Relaxed structures: FrAgF5

One point defect at a time was put into FrAgF5: F vacancy (site 2 of 3); Cu interstitial. The perfect cell has 28 atoms. Its lattice was held, and the atoms relaxed.

A neutral F vacancy (site 2 of 3) in FrAgF5 (C2/m), 28-atom cell, relaxed in r2SCAN:
27
Lattice="-4.2334 4.2122 5.6151 4.2334 4.2122 -5.6151 -6.9801 4.2122 -5.3167" pbc="T T T"
F 0.45 6.464 -8.147
F -4.438 6.367 -6.377
F -4.438 10.482 -6.377
Fr -6.833 8.424 -5.475
Fr -1.487 6.27 -5.185
F -3.889 4.212 -4.452
F -3.947 8.424 -4.39
F 2.217 4.212 -2.975
F -6.981 6.109 -2.923
F -6.981 10.74 -2.923
F -1.639 4.212 -2.771
F -1.824 8.424 -2.795
Ag -8.865 6.31 -2.66
F 0.458 6.449 -2.696
Ag -8.865 10.538 -2.66
F -8.749 8.424 -2.64
Ag -3.728 4.212 -2.548
F -3.784 6.173 -2.532
Ag -3.724 8.424 -2.482
F -5.606 8.424 -2.158
F -3.76 4.212 -0.64
F -3.464 8.424 -0.586
Fr -5.721 6.367 0.43
F -2.098 2.151 0.763
F -2.098 6.273 0.763
F -3.775 6.188 2.919
Fr -4.232 4.212 5.322

A neutral F vacancy (site 2 of 3) in FrAgF5 (C2/m), 28-atom cell, relaxed in PBEsol:
27
Lattice="-4.1808 4.2121 5.5569 4.1808 4.2121 -5.5569 -7.0648 4.2121 -5.3908" pbc="T T T"
F 0.245 6.468 -8.01
F -4.423 6.381 -6.559
Fr -6.795 8.424 -5.69
Fr -1.665 6.257 -5.014
F -3.978 4.212 -4.384
F -4.121 8.424 -4.262
F -6.936 6.14 -3.199
F -6.936 10.708 -3.199
F 2.322 4.212 -3.091
Ag -8.813 6.313 -2.902
F -8.727 8.424 -2.871
Ag -8.813 10.536 -2.902
F 0.541 6.424 -2.779
F -1.984 8.424 -2.689
F -1.795 4.212 -2.629
Ag -3.888 4.212 -2.467
F -3.936 6.169 -2.453
Ag -3.884 8.424 -2.355
F -5.755 8.424 -1.986
F -8.604 6.255 -1.002
F -4.066 4.212 -0.565
F -3.621 8.424 -0.462
Fr -5.846 6.379 0.543
F -1.959 2.168 0.597
F -1.959 6.256 0.597
F -3.64 6.212 2.778
Fr -4.063 4.212 5.148

A neutral Cu interstitial in FrAgF5 (C2/m), 28-atom cell, relaxed in r2SCAN:
29
Lattice="-4.2334 4.2122 5.6151 4.2334 4.2122 -5.6151 -6.9801 4.2122 -5.3167" pbc="T T T"
F -4.641 6.294 -6.484
F -4.671 10.544 -6.084
Fr -1.459 6.36 -5.681
Fr -6.322 4.396 -4.965
F -3.924 8.246 -4.716
F -3.451 4.369 -4.469
F 1.436 6.254 -4.497
F -1.76 8.51 -2.982
F -7.022 10.703 -2.867
F -1.449 3.82 -2.801
F -7.348 6.11 -2.826
Ag -3.711 8.404 -2.828
F -3.813 10.592 -2.76
Ag -3.308 4.156 -2.552
F 1.677 4.386 -2.589
Ag 1.882 6.303 -2.641
F -9.106 8.223 -2.453
F -5.57 8.206 -2.505
F -2.895 6.206 -2.431
F -5.169 4.542 -2.277
F -0.148 6.551 -1.901
Cu -1.712 7.267 -1.275
F -3.288 8.347 -0.874
F -3.145 4.018 -0.648
Fr -0.046 3.98 0.037
Fr -5.815 6.309 0.11
F -1.877 6.495 0.494
Ag -1.956 6.354 2.512
F -3.853 6.164 2.551

A neutral Cu interstitial in FrAgF5 (C2/m), 28-atom cell, relaxed in PBEsol:
29
Lattice="-4.1808 4.2121 5.5569 4.1808 4.2121 -5.5569 -7.0648 4.2121 -5.3908" pbc="T T T"
F -2.951 6.52 -8.417
F -4.911 6.299 -6.525
F -4.661 10.548 -6.2
Fr -1.547 6.371 -5.737
Fr -6.298 4.287 -4.959
F -3.981 8.215 -4.736
F -3.449 4.424 -4.472
F 1.283 6.297 -4.471
F -7.451 6.106 -3.091
F -1.811 8.496 -3.007
Ag -3.762 8.372 -2.85
F -1.489 3.713 -2.8
F -3.905 10.606 -2.838
Ag 1.863 6.331 -2.655
Ag -3.326 4.143 -2.559
F 1.638 4.405 -2.594
F -9.134 8.258 -2.608
F -5.623 8.176 -2.537
F -5.174 4.606 -2.29
F -2.808 6.147 -2.338
F -0.109 6.611 -1.867
Cu -1.701 7.327 -1.277
F -3.342 8.354 -0.906
F -3.18 3.925 -0.666
Fr -0.044 3.969 0.031
Fr -5.866 6.307 0.07
F -1.809 6.533 0.48
F -3.872 6.17 2.395
Ag -1.982 6.376 2.484
